Relaxed structures from a DFT study of the reaction GeCl4(g) → GeCl3* + Cl* (dissociative adsorption) at the two atoms of one dimer (bare Ge and bare Ge) on otherwise H-covered Si(001)-2×1

They can include metastable forms and reference structures, such as a clean host or a free molecule. Learned potentials proposed many of the starting structures, and made any amorphous part.

A slab (Cl4Ge3H46Si110), relaxed in r2SCAN+rVV10 with the first 64 atoms held:
163
Lattice="15.3748 0 0 0 15.3748 0 0 0 27.5" pbc="T T F"
H 1.922 0.789 6
H 5.766 0.789 6
H 9.609 0.789 6
H 13.453 0.789 6
H 1.922 3.055 6
H 5.766 3.055 6
H 9.609 3.055 6
H 13.453 3.055 6
H 1.922 4.633 6
H 5.766 4.633 6
H 9.609 4.633 6
H 13.453 4.633 6
H 1.922 6.899 6
H 5.766 6.899 6
H 9.609 6.899 6
H 13.453 6.899 6
H 1.922 8.476 6
H 5.766 8.476 6
H 9.609 8.476 6
H 13.453 8.476 6
H 1.922 10.742 6
H 5.766 10.742 6
H 9.609 10.742 6
H 13.453 10.742 6
H 1.922 12.32 6
H 5.766 12.32 6
H 9.609 12.32 6
H 13.453 12.32 6
H 1.922 14.586 6
H 5.766 14.586 6
H 9.609 14.586 6
H 13.453 14.586 6
Si 1.922 1.922 6.968
Si 5.766 1.922 6.968
Si 9.609 1.922 6.968
Si 13.453 1.922 6.968
Si 1.922 5.766 6.968
Si 5.766 5.766 6.968
Si 9.609 5.766 6.968
Si 13.453 5.766 6.968
Si 1.922 9.609 6.968
Si 5.766 9.609 6.968
Si 9.609 9.609 6.968
Si 13.453 9.609 6.968
Si 1.922 13.453 6.968
Si 5.766 13.453 6.968
Si 9.609 13.453 6.968
Si 13.453 13.453 6.968
Si 0 1.922 8.327
Si 3.844 1.922 8.327
Si 7.687 1.922 8.327
Si 11.531 1.922 8.327
Si 0 5.766 8.327
Si 3.844 5.766 8.327
Si 7.687 5.766 8.327
Si 11.531 5.766 8.327
Si 0 9.609 8.327
Si 3.844 9.609 8.327
Si 7.687 9.609 8.327
Si 11.531 9.609 8.327
Si 0 13.453 8.327
Si 3.844 13.453 8.327
Si 7.687 13.453 8.327
Si 11.531 13.453 8.327
Si 3.877 0.001 9.684
Si 7.656 0 9.683
Si 11.568 0.001 9.681
Si 15.343 0.001 9.681
Si 3.873 3.843 9.682
Si 7.655 3.843 9.682
Si 11.569 3.843 9.682
Si 15.34 3.844 9.685
Si 3.875 7.688 9.685
Si 7.659 7.688 9.686
Si 11.568 7.689 9.686
Si 15.34 7.688 9.686
Si 3.871 11.531 9.683
Si 7.652 11.53 9.685
Si 11.56 11.528 9.688
Si 15.337 11.53 9.686
Si 9.612 3.835 10.95
Si 1.922 0.002 10.956
Si 9.613 0 10.951
Si 1.921 3.845 10.958
Si 1.922 7.69 10.961
Si 9.613 7.688 10.963
Si 1.919 11.53 10.96
Si 9.602 11.526 10.965
Si 5.767 0.002 11.125
Si 13.456 0.001 11.121
Si 5.763 3.839 11.119
Si 13.454 3.848 11.129
Si 5.768 7.691 11.123
Si 13.455 7.687 11.133
Si 5.761 11.536 11.123
Si 13.449 11.525 11.132
Si 1.923 1.923 12.274
Si 9.617 1.918 12.27
Si 1.922 5.767 12.276
Si 9.66 5.758 12.267
Si 1.92 9.61 12.281
Si 9.64 9.602 12.299
Si 1.92 13.455 12.271
Si 9.617 13.456 12.267
Si 5.768 1.923 12.529
Si 13.456 1.921 12.523
Si 5.754 5.765 12.513
Si 13.442 5.766 12.537
Si 5.75 9.613 12.526
Si 13.434 9.606 12.541
Si 5.766 13.455 12.526
Si 13.453 13.455 12.52
Si 7.797 5.706 13.719
Si 0.11 1.924 13.766
Si 3.736 1.924 13.768
Si 7.804 1.921 13.763
Si 11.429 1.922 13.763
Si 0.106 5.767 13.765
Si 3.734 5.767 13.772
Si 11.43 5.824 13.808
Si 11.425 9.544 13.823
Si 0.1 9.607 13.766
Si 3.73 9.613 13.784
Si 7.772 9.672 13.775
Si 0.106 13.457 13.763
Si 3.732 13.459 13.763
Si 7.803 13.467 13.754
Si 11.428 13.452 13.763
Ge 8.729 7.681 14.682
Si 0.717 0.002 14.985
Si 3.125 0.002 14.986
Si 8.414 0.004 14.984
Si 10.822 0 14.982
Si 0.717 3.847 14.986
Si 3.126 3.844 14.989
Si 8.444 3.831 14.98
Si 10.851 3.858 14.97
Si 0.713 7.687 14.988
Si 3.122 7.686 14.995
Si 0.704 11.533 14.981
Si 3.109 11.544 14.983
Si 10.849 11.519 14.976
Si 8.444 11.571 14.987
Ge 11.116 7.675 15.408
H 0.182 0 16.38
H 3.662 -0.001 16.38
H 11.355 0 16.377
H 0.185 3.844 16.381
H 3.664 3.845 16.382
H 11.359 3.833 16.375
H 7.884 3.861 16.364
H 0.181 7.685 16.383
H 3.651 7.675 16.391
H 0.175 11.537 16.377
H 11.353 11.549 16.383
H 3.622 11.573 16.385
H 7.896 11.593 16.371
H 7.873 15.373 16.376
Cl 7.046 6.933 17.133
Cl 5.608 10.009 17.664
Ge 7.037 8.647 18.414
Cl 8.971 9.491 18.403
Cl 6.513 8.028 20.364

A slab (Cl4Ge3H46Si110), relaxed in r2SCAN+rVV10 with the first 64 atoms held:
163
Lattice="15.3748 0 0 0 15.3748 0 0 0 27.5" pbc="T T F"
H 1.922 0.789 6
H 5.766 0.789 6
H 9.609 0.789 6
H 13.453 0.789 6
H 1.922 3.055 6
H 5.766 3.055 6
H 9.609 3.055 6
H 13.453 3.055 6
H 1.922 4.633 6
H 5.766 4.633 6
H 9.609 4.633 6
H 13.453 4.633 6
H 1.922 6.899 6
H 5.766 6.899 6
H 9.609 6.899 6
H 13.453 6.899 6
H 1.922 8.476 6
H 5.766 8.476 6
H 9.609 8.476 6
H 13.453 8.476 6
H 1.922 10.742 6
H 5.766 10.742 6
H 9.609 10.742 6
H 13.453 10.742 6
H 1.922 12.32 6
H 5.766 12.32 6
H 9.609 12.32 6
H 13.453 12.32 6
H 1.922 14.586 6
H 5.766 14.586 6
H 9.609 14.586 6
H 13.453 14.586 6
Si 1.922 1.922 6.968
Si 5.766 1.922 6.968
Si 9.609 1.922 6.968
Si 13.453 1.922 6.968
Si 1.922 5.766 6.968
Si 5.766 5.766 6.968
Si 9.609 5.766 6.968
Si 13.453 5.766 6.968
Si 1.922 9.609 6.968
Si 5.766 9.609 6.968
Si 9.609 9.609 6.968
Si 13.453 9.609 6.968
Si 1.922 13.453 6.968
Si 5.766 13.453 6.968
Si 9.609 13.453 6.968
Si 13.453 13.453 6.968
Si 0 1.922 8.327
Si 3.844 1.922 8.327
Si 7.687 1.922 8.327
Si 11.531 1.922 8.327
Si 0 5.766 8.327
Si 3.844 5.766 8.327
Si 7.687 5.766 8.327
Si 11.531 5.766 8.327
Si 0 9.609 8.327
Si 3.844 9.609 8.327
Si 7.687 9.609 8.327
Si 11.531 9.609 8.327
Si 0 13.453 8.327
Si 3.844 13.453 8.327
Si 7.687 13.453 8.327
Si 11.531 13.453 8.327
Si 3.878 0 9.685
Si 7.655 0 9.683
Si 11.567 0 9.682
Si 15.345 0 9.682
Si 3.873 3.842 9.682
Si 7.652 3.843 9.681
Si 11.564 3.845 9.685
Si 15.339 3.844 9.684
Si 3.875 7.688 9.685
Si 7.661 7.688 9.687
Si 11.568 7.688 9.688
Si 15.339 7.688 9.685
Si 3.872 11.532 9.683
Si 7.652 11.531 9.682
Si 11.564 11.53 9.686
Si 15.339 11.531 9.685
Si 1.923 -0.001 10.958
Si 9.611 0.002 10.954
Si 1.92 3.843 10.957
Si 9.604 3.841 10.954
Si 1.92 7.688 10.959
Si 9.614 7.69 10.967
Si 1.918 11.53 10.959
Si 9.604 11.532 10.957
Si 5.768 0 11.128
Si 13.458 0.001 11.121
Si 5.762 3.837 11.119
Si 13.453 3.847 11.129
Si 5.77 7.688 11.122
Si 13.456 7.689 11.135
Si 5.762 11.537 11.12
Si 13.453 11.525 11.131
Si 1.923 1.921 12.273
Si 9.614 1.921 12.271
Si 1.92 5.764 12.273
Si 9.646 5.764 12.281
Si 1.917 9.609 12.277
Si 9.649 9.612 12.289
Si 1.923 13.452 12.274
Si 9.612 13.456 12.268
Si 5.768 1.922 12.531
Si 13.457 1.921 12.522
Si 5.753 5.761 12.515
Si 13.444 5.764 12.536
Si 5.754 9.613 12.517
Si 13.443 9.609 12.543
Si 5.768 13.453 12.531
Si 13.457 13.454 12.52
Si 0.11 1.921 13.766
Si 3.735 1.921 13.768
Si 7.804 1.917 13.767
Si 11.429 1.922 13.763
Si 7.778 5.703 13.754
Si 0.107 5.765 13.765
Si 3.731 5.762 13.767
Si 11.431 5.813 13.802
Si 0.105 9.606 13.774
Si 3.731 9.61 13.769
Si 11.431 9.561 13.817
Si 7.779 9.671 13.759
Si 0.11 13.453 13.767
Si 3.735 13.453 13.768
Si 7.803 13.457 13.767
Si 11.428 13.456 13.754
Ge 8.739 7.685 14.651
Si 0.718 0 14.986
Si 3.127 0 14.987
Si 8.416 0 14.987
Si 10.824 -0.001 14.98
Si 0.716 3.844 14.986
Si 3.125 3.841 14.988
Si 8.446 3.821 14.994
Si 10.853 3.853 14.976
Si 0.722 7.682 14.989
Si 3.13 7.686 14.986
Si 0.718 11.531 14.987
Si 3.126 11.533 14.989
Si 10.854 11.531 14.976
Si 8.447 11.555 14.997
Ge 11.103 7.679 15.367
H 0.183 0 16.38
H 3.663 0 16.38
H 7.879 0 16.381
H 0.182 3.843 16.38
H 3.663 3.845 16.38
H 7.894 3.846 16.38
H 11.368 3.831 16.378
H 0.198 7.669 16.386
H 3.671 7.685 16.378
H 0.19 11.541 16.384
H 3.664 11.531 16.382
H 7.894 11.534 16.384
H 11.37 11.59 16.374
H 11.361 15.371 16.373
Cl 13.454 9.641 17.722
Cl 10.067 9.625 18.532
Cl 12.001 6.777 19.06
Ge 11.986 8.891 19.053
Cl 12.446 9.576 21.005
